Relaxed structures from a DFT study of Ni on Si's site at the 30° Shockley partial in Si (Fd-3m)

They can include metastable forms and reference structures, such as a clean host or a free molecule. Learned potentials proposed many of the starting structures, and made any amorphous part.

The defect in the dipole's cell (NiSi575, net moment 2 μB), relaxed in r2SCAN:
576
Lattice="20.5541 -18.8822 0.9265 19.5229 18.8822 -0.7957 0 0 15.3992" pbc="T T T"
Si 11.996 9.03 -0.316
Si 27.567 9.825 -0.266
Si 16.503 5.885 -0.151
Si 25.384 6.669 -0.176
Si 25.362 9.019 -0.185
Si 14.236 9.81 -0.201
Si 14.259 12.179 -0.18
Si 16.553 3.527 -0.085
Si 23.228 3.527 -0.072
Si 23.174 5.88 -0.125
Si 18.728 6.665 -0.123
Si 18.708 9.023 -0.138
Si 20.931 9.806 -0.134
Si 20.938 12.164 -0.106
Si 16.501 12.955 -0.115
Si 23.157 12.95 -0.132
Si 23.192 15.308 -0.067
Si 21.021 2.736 -0.046
Si 16.559 15.315 -0.042
Si 18.801 16.11 -0.017
Si 12.379 -0.411 0.14
Si 18.915 -0.401 0.083
Si 14.551 0.39 0.068
Si 21.12 0.382 0.062
Si 12.42 -2.778 0.266
Si 25.758 -2.749 0.254
Si 28.088 -6.66 0.406
Si 10.285 -6.035 0.435
Si 10.282 -3.726 0.436
Si 30.329 -3.444 0.445
Si 30.323 -5.835 0.505
Si 8.045 -6.726 0.555
Si 5.876 -2.772 0.67
Si 32.599 -2.715 0.829
Si 5.951 -0.39 0.848
Si 3.786 0.412 0.938
Si 39.551 -0.404 1.066
Si 37.36 0.4 1.119
Si 4.064 2.767 1.159
Si 6.333 3.531 1.242
Si 32.82 -0.374 1.282
Si 6.379 5.894 1.317
Si 33.116 3.609 1.433
Si 33.135 5.948 1.478
Si 8.628 6.648 1.518
Si 28.702 6.717 1.609
Si 28.688 9.055 1.631
Si 10.877 9.841 1.58
Si 9.185 -0.624 1.716
Si 10.95 2.694 1.68
Si 30.907 2.874 1.652
Si 13.138 5.88 1.68
Si 26.507 5.895 1.737
Si 15.359 9.029 1.737
Si 13.174 3.517 1.762
Si 26.55 3.541 1.788
Si 19.844 5.877 1.811
Si 15.37 6.667 1.758
Si 22.061 6.662 1.801
Si 22.038 9.015 1.788
Si 17.591 9.809 1.784
Si 24.254 9.799 1.75
Si 24.252 12.149 1.775
Si 17.607 12.17 1.813
Si 19.836 12.955 1.829
Si 28.83 -0.379 1.944
Si 24.479 0.387 1.94
Si 17.682 2.739 1.865
Si 24.351 2.741 1.853
Si 19.899 3.522 1.869
Si 19.886 15.313 1.901
Si 22.111 16.11 1.882
Si 15.596 -0.399 2.041
Si 22.274 -0.406 1.978
Si 11.245 0.368 2.036
Si 17.804 0.384 2.007
Si 17.965 -16.112 2.094
Si 20.19 -15.315 2.075
Si 20.241 -12.958 2.148
Si 20.178 -3.542 2.117
Si 15.723 -2.752 2.127
Si 22.395 -2.759 2.121
Si 15.823 -12.155 2.202
Si 22.471 -12.176 2.163
Si 15.823 -9.807 2.227
Si 22.486 -9.819 2.198
Si 18.04 -9.026 2.19
Si 24.719 -9.043 2.248
Si 18.015 -6.673 2.18
Si 24.707 -6.682 2.228
Si 13.566 -5.905 2.241
Si 20.233 -5.895 2.179
Si 13.525 -3.552 2.192
Si 26.902 -3.53 2.221
Si 11.387 -9.065 2.347
Si 26.938 -5.893 2.304
Si 9.168 -2.883 2.327
Si 29.125 -2.706 2.301
Si 30.89 0.614 2.264
Si 29.202 -9.852 2.404
Si 11.372 -6.727 2.37
Si 31.45 -6.658 2.465
Si 6.94 -5.956 2.5
Si 6.959 -3.617 2.546
Si 33.699 -5.903 2.663
Si 33.744 -3.538 2.738
Si 7.255 0.367 2.697
Si 36.013 -2.77 2.817
Si 2.715 -0.402 2.857
Si 0.525 0.405 2.911
Si 36.29 -0.414 3.038
Si 34.124 0.385 3.13
Si 7.478 2.707 3.15
Si 34.2 2.766 3.308
Si 32.031 6.717 3.424
Si 9.748 3.434 3.536
Si 29.793 3.716 3.545
Si 9.755 5.825 3.477
Si 29.79 6.025 3.545
Si 11.994 9.031 3.533
Si 11.99 6.65 3.578
Si 27.582 9.809 3.584
Si 14.318 2.736 3.728
Si 27.654 2.766 3.715
Si 16.496 5.882 3.7
Si 23.183 5.878 3.723
Si 18.723 6.663 3.727
Si 25.394 6.671 3.671
Si 18.707 9.022 3.711
Si 25.368 9.022 3.664
Si 14.233 9.814 3.65
Si 20.931 9.807 3.715
Si 14.253 12.184 3.675
Si 20.944 12.165 3.742
Si 16.495 12.956 3.741
Si 23.166 12.952 3.716
Si 27.695 0.398 3.841
Si 21.027 2.734 3.803
Si 16.545 3.523 3.767
Si 23.235 3.522 3.776
Si 16.547 15.317 3.818
Si 23.213 15.311 3.779
Si 18.787 16.111 3.839
Si 18.958 -0.408 3.924
Si 25.524 -0.405 3.914
Si 14.438 0.386 3.949
Si 21.161 0.379 3.902
Si 21.276 -16.107 3.995
Si 16.884 -15.31 4.043
Si 23.519 -15.317 4.018
Si 19.059 -2.768 4.036
Si 12.225 -0.428 4.046
Si 16.921 -12.954 4.108
Si 23.579 -12.957 4.091
Si 19.14 -12.166 4.082
Si 19.148 -9.811 4.113
Si 21.377 -9.046 4.132
Si 21.346 -6.692 4.113
Si 16.895 -5.887 4.1
Si 23.571 -5.908 4.139
Si 23.523 -3.552 4.068
Si 16.845 -3.538 4.051
Si 12.413 -2.774 4.123
Si 25.742 -2.753 4.108
Si 25.821 -12.188 4.159
Si 12.507 -9.834 4.243
Si 25.843 -9.824 4.186
Si 14.711 -9.026 4.159
Si 14.687 -6.678 4.154
Si 28.084 -9.042 4.302
Si 28.089 -6.663 4.256
Si 10.242 -5.915 4.292
Si 10.223 -3.554 4.299
Si 30.343 -3.453 4.289
Si 8.044 -6.726 4.407
Si 30.328 -5.841 4.351
Si 5.916 -2.79 4.513
Si 6.13 -0.427 4.636
Si 32.628 -2.732 4.66
Si 3.923 0.397 4.743
Si 30.934 0.61 4.721
Si 32.988 -0.4 5.03
Si 39.492 -0.401 4.956
Si 37.3 0.404 5.022
Si 4.083 2.762 5
Si 6.348 3.522 5.075
Si 6.388 5.889 5.16
Si 33.135 3.614 5.254
Si 33.144 5.951 5.325
Si 30.934 2.863 5.375
Si 8.633 6.646 5.363
Si 10.876 9.843 5.43
Si 10.922 2.681 5.545
Si 13.128 5.869 5.534
Si 28.697 6.719 5.507
Si 28.687 9.057 5.505
Si 13.159 3.501 5.616
Si 26.54 3.54 5.64
Si 26.5 5.895 5.595
Si 15.363 6.66 5.609
Si 22.063 6.661 5.646
Si 15.357 9.024 5.585
Si 22.038 9.014 5.636
Si 17.59 9.805 5.633
Si 24.253 9.796 5.599
Si 24.248 12.146 5.629
Si 28.984 -0.363 5.693
Si 17.686 2.74 5.709
Si 24.343 2.736 5.711
Si 19.901 3.522 5.715
Si 19.846 5.878 5.658
Si 17.611 12.165 5.659
Si 19.84 12.954 5.675
Si 19.894 15.313 5.743
Si 22.121 16.112 5.723
Si 15.63 -0.401 5.847
Si 17.828 0.386 5.825
Si 24.439 0.379 5.835
Si 20.184 -15.304 5.935
Si 22.244 -0.419 5.859
Si 17.958 -16.106 5.955
Si 20.247 -12.941 6.003
Si 22.473 -12.154 6.015
Si 15.831 -12.149 6.047
Si 18.034 -9.018 6.037
Si 17.999 -6.67 6.026
Si 13.531 -3.556 6.04
Si 20.175 -3.57 5.978
Si 15.729 -2.754 5.97
Si 22.385 -2.778 5.976
Si 11.089 0.349 5.987
Si 15.817 -9.803 6.077
Si 22.455 -9.789 6.102
Si 24.707 -9.05 6.1
Si 24.706 -6.69 6.077
Si 13.572 -5.908 6.085
Si 20.232 -5.944 6.05
Si 26.913 -3.521 6.065
Si 29.15 -2.695 6.137
Si 11.388 -9.068 6.173
Si 11.376 -6.731 6.172
Si 26.941 -5.888 6.151
Si 29.203 -9.853 6.252
Si 31.445 -6.656 6.318
Si 9.142 -2.873 6.305
Si 6.934 -5.958 6.354
Si 6.941 -3.621 6.424
Si 33.691 -5.897 6.52
Si 33.731 -3.528 6.603
Si 35.994 -2.761 6.677
Si 2.777 -0.399 6.655
Si 0.585 0.407 6.72
Si 7.09 0.396 6.65
Si 36.155 -0.396 6.933
Si 9.14 -0.621 6.96
Si 33.951 0.431 7.042
Si 7.449 2.725 7.02
Si 34.171 2.798 7.165
Si 9.747 5.831 7.331
Si 32.031 6.715 7.271
Si 9.733 3.443 7.392
Si 29.848 3.538 7.38
Si 29.83 5.901 7.386
Si 11.986 6.65 7.429
Si 11.994 9.03 7.382
Si 27.566 9.824 7.435
Si 16.501 5.886 7.549
Si 25.383 6.668 7.524
Si 25.362 9.018 7.515
Si 14.234 9.811 7.498
Si 14.259 12.179 7.519
Si 27.84 0.403 7.634
Si 14.331 2.736 7.574
Si 27.656 2.753 7.557
Si 16.552 3.529 7.615
Si 23.227 3.524 7.628
Si 23.173 5.878 7.574
Si 18.727 6.665 7.577
Si 18.708 9.023 7.561
Si 20.931 9.806 7.565
Si 20.938 12.164 7.594
Si 16.501 12.955 7.584
Si 23.157 12.951 7.567
Si 23.192 15.308 7.633
Si 25.623 -0.42 7.733
Si 21.019 2.733 7.653
Si 16.559 15.316 7.657
Si 18.801 16.112 7.682
Si 21.291 -16.104 7.837
Si 12.379 -0.411 7.84
Si 18.914 -0.408 7.781
Si 14.551 0.389 7.768
Si 21.118 0.376 7.762
Si 16.878 -15.289 7.897
Si 23.53 -15.312 7.858
Si 23.582 -12.949 7.934
Si 19.175 -12.094 7.928
Si 19.224 -9.696 7.944
Si 23.503 -3.59 7.916
Si 16.835 -3.539 7.905
Si 19.048 -2.765 7.881
Si 16.939 -12.918 7.959
Si 25.828 -12.19 8.004
Si 25.845 -9.823 8.032
Ni 21.396 -9.095 7.971
Si 14.708 -9.031 8.014
Si 21.302 -6.839 7.985
Si 14.678 -6.681 8.008
Si 23.538 -5.979 7.99
Si 16.889 -5.892 7.958
Si 12.42 -2.779 7.965
Si 25.739 -2.781 7.953
Si 12.493 -9.82 8.094
Si 28.084 -9.043 8.15
Si 28.087 -6.663 8.105
Si 10.286 -6.035 8.135
Si 10.282 -3.726 8.135
Si 30.328 -3.444 8.144
Si 30.322 -5.836 8.204
Si 8.046 -6.726 8.255
Si 5.875 -2.771 8.37
Si 32.599 -2.712 8.527
Si 5.95 -0.388 8.548
Si 3.786 0.416 8.638
Si 39.551 -0.4 8.764
Si 37.362 0.408 8.817
Si 4.064 2.772 8.858
Si 6.334 3.533 8.942
Si 32.823 -0.37 8.979
Si 6.38 5.897 9.018
Si 33.119 3.613 9.131
Si 33.14 5.951 9.176
Si 8.629 6.649 9.218
Si 28.701 6.715 9.308
Si 28.687 9.054 9.33
Si 10.878 9.842 9.279
Si 9.185 -0.624 9.416
Si 10.95 2.695 9.38
Si 30.909 2.875 9.35
Si 13.137 5.88 9.38
Si 26.505 5.892 9.436
Si 15.359 9.03 9.436
Si 24.254 9.799 9.449
Si 13.174 3.517 9.461
Si 26.548 3.537 9.487
Si 19.844 5.877 9.51
Si 15.369 6.667 9.458
Si 22.061 6.661 9.5
Si 22.038 9.015 9.487
Si 17.591 9.81 9.483
Si 24.253 12.149 9.474
Si 17.607 12.17 9.512
Si 19.836 12.955 9.528
Si 28.83 -0.38 9.643
Si 24.476 0.38 9.64
Si 17.681 2.738 9.562
Si 24.35 2.736 9.551
Si 19.898 3.521 9.567
Si 19.886 15.314 9.599
Si 22.111 16.112 9.582
Si 15.595 -0.401 9.742
Si 22.272 -0.415 9.676
Si 11.245 0.368 9.736
Si 17.802 0.384 9.703
Si 17.969 -16.102 9.792
Si 20.191 -15.296 9.77
Si 20.249 -12.931 9.839
Si 22.468 -12.129 9.843
Si 22.481 -9.743 9.844
Si 20.178 -3.555 9.809
Si 15.723 -2.754 9.829
Si 22.393 -2.773 9.819
Si 15.831 -12.147 9.899
Si 15.828 -9.801 9.925
Si 18.05 -9.015 9.877
Si 18.001 -6.667 9.889
Si 24.709 -6.692 9.929
Si 13.567 -5.905 9.943
Si 20.229 -5.922 9.873
Si 13.524 -3.553 9.892
Si 26.899 -3.533 9.92
Si 11.387 -9.065 10.048
Si 24.73 -9.05 9.957
Si 26.939 -5.894 10.003
Si 9.168 -2.884 10.027
Si 29.124 -2.706 9.999
Si 30.891 0.615 9.961
Si 29.203 -9.851 10.104
Si 11.372 -6.727 10.071
Si 31.451 -6.658 10.163
Si 6.94 -5.955 10.199
Si 6.959 -3.616 10.245
Si 33.7 -5.902 10.361
Si 33.744 -3.536 10.435
Si 7.256 0.367 10.396
Si 36.013 -2.768 10.515
Si 2.714 -0.4 10.556
Si 0.525 0.41 10.607
Si 36.291 -0.412 10.735
Si 34.125 0.387 10.829
Si 7.478 2.708 10.85
Si 34.202 2.768 11.007
Si 32.032 6.718 11.121
Si 9.748 3.434 11.236
Si 29.793 3.717 11.242
Si 9.755 5.826 11.177
Si 29.791 6.026 11.242
Si 11.995 9.031 11.233
Si 11.99 6.65 11.278
Si 14.233 9.815 11.35
Si 27.581 9.809 11.284
Si 14.318 2.736 11.428
Si 27.655 2.767 11.414
Si 16.496 5.881 11.399
Si 23.183 5.878 11.422
Si 18.722 6.663 11.427
Si 25.394 6.671 11.37
Si 18.707 9.022 11.41
Si 25.368 9.022 11.363
Si 20.931 9.807 11.414
Si 14.253 12.185 11.374
Si 20.944 12.166 11.441
Si 16.495 12.957 11.44
Si 23.166 12.952 11.414
Si 27.697 0.399 11.54
Si 21.028 2.734 11.5
Si 16.545 3.522 11.466
Si 23.236 3.522 11.475
Si 16.547 15.318 11.516
Si 23.213 15.311 11.477
Si 18.787 16.112 11.538
Si 18.958 -0.406 11.617
Si 25.525 -0.403 11.614
Si 14.438 0.386 11.649
Si 21.162 0.379 11.598
Si 21.274 -16.101 11.688
Si 16.885 -15.307 11.742
Si 23.514 -15.302 11.708
Si 19.056 -2.763 11.727
Si 12.225 -0.429 11.747
Si 16.923 -12.95 11.807
Si 23.573 -12.935 11.78
Si 19.141 -12.16 11.778
Si 19.154 -9.804 11.802
Si 21.382 -9.033 11.806
Si 21.348 -6.681 11.814
Si 16.894 -5.887 11.813
Si 23.575 -5.905 11.835
Si 16.844 -3.538 11.755
Si 23.525 -3.55 11.769
Si 12.413 -2.774 11.823
Si 25.744 -2.75 11.807
Si 25.822 -12.184 11.86
Si 12.511 -9.833 11.943
Si 25.858 -9.821 11.893
Si 14.716 -9.026 11.862
Si 14.687 -6.678 11.858
Si 28.095 -9.04 12.005
Si 28.093 -6.661 11.954
Si 10.242 -5.915 11.992
Si 30.331 -5.84 12.05
Si 10.223 -3.554 11.999
Si 30.343 -3.452 11.987
Si 8.044 -6.726 12.106
Si 5.915 -2.789 12.212
Si 6.128 -0.425 12.334
Si 32.628 -2.732 12.357
Si 3.921 0.401 12.439
Si 30.935 0.612 12.417
Si 32.986 -0.402 12.727
Si 39.492 -0.401 12.653
Si 37.298 0.401 12.721
Si 4.08 2.769 12.693
Si 6.346 3.522 12.774
Si 6.387 5.889 12.86
Si 33.134 3.615 12.953
Si 33.143 5.952 13.023
Si 30.934 2.865 13.072
Si 8.633 6.647 13.063
Si 10.88 9.843 13.132
Si 10.923 2.681 13.244
Si 13.129 5.869 13.233
Si 28.699 6.721 13.206
Si 28.688 9.058 13.204
Si 13.159 3.502 13.316
Si 26.543 3.545 13.338
Si 26.501 5.898 13.294
Si 15.363 6.659 13.308
Si 22.063 6.661 13.345
Si 15.357 9.024 13.285
Si 22.038 9.015 13.335
Si 17.591 9.805 13.332
Si 24.253 9.797 13.298
Si 24.248 12.146 13.328
Si 28.988 -0.359 13.393
Si 17.687 2.74 13.407
Si 24.346 2.742 13.41
Si 19.902 3.522 13.414
Si 19.847 5.878 13.357
Si 17.611 12.166 13.358
Si 19.84 12.954 13.374
Si 19.894 15.313 13.442
Si 22.122 16.111 13.421
Si 15.631 -0.4 13.547
Si 17.829 0.386 13.523
Si 24.444 0.388 13.534
Si 20.182 -15.311 13.631
Si 22.249 -0.407 13.557
Si 17.955 -16.111 13.652
Si 20.236 -12.953 13.697
Si 15.829 -12.151 13.746
Si 22.466 -12.167 13.714
Si 22.489 -9.81 13.747
Si 18.043 -9.024 13.736
Si 18.013 -6.672 13.735
Si 20.23 -5.892 13.73
Si 13.531 -3.556 13.741
Si 20.175 -3.54 13.669
Si 15.728 -2.753 13.672
Si 22.391 -2.759 13.673
Si 11.089 0.349 13.687
Si 15.826 -9.803 13.777
Si 24.724 -9.035 13.798
Si 24.716 -6.672 13.775
Si 13.572 -5.908 13.787
Si 26.95 -5.881 13.849
Si 26.918 -3.513 13.766
Si 29.154 -2.691 13.836
Si 11.388 -9.068 13.872
Si 11.376 -6.731 13.872
Si 29.209 -9.853 13.956
Si 31.446 -6.656 14.018
Si 9.142 -2.873 14.005
Si 6.934 -5.958 14.053
Si 6.941 -3.62 14.123
Si 33.692 -5.897 14.22
Si 33.73 -3.528 14.302
Si 7.09 0.395 14.349
Si 35.993 -2.762 14.376
Si 2.777 -0.4 14.352
Si 0.584 0.403 14.419
Si 36.153 -0.398 14.633
Si 9.14 -0.621 14.66
Si 33.944 0.422 14.742
Si 7.447 2.724 14.72
Si 34.159 2.784 14.865
Si 9.747 5.83 15.031
Si 32.032 6.717 14.97
Si 9.732 3.442 15.091
Si 29.852 3.544 15.079
Si 29.833 5.905 15.086
Si 11.986 6.65 15.129
Si 27.85 0.418 15.333
Si 14.332 2.737 15.274
Si 27.662 2.764 15.256
Si 25.638 -0.399 15.432
Si 21.289 -16.111 15.535
Si 16.862 -15.314 15.597
Si 23.529 -15.319 15.557
Si 23.582 -12.961 15.633
Si 19.133 -12.17 15.633
Si 16.839 -3.538 15.605
Si 23.532 -3.54 15.616
Si 19.048 -2.754 15.582
Si 16.911 -12.956 15.66
Si 25.825 -12.192 15.704
Si 19.147 -9.813 15.66
Si 25.847 -9.824 15.733
Si 14.709 -9.032 15.712
Si 21.371 -9.032 15.669
Si 14.681 -6.683 15.708
Si 21.354 -6.677 15.66
Si 16.892 -5.892 15.658
Si 23.582 -5.897 15.685
Si 12.495 -9.819 15.793
Si 28.086 -9.041 15.85
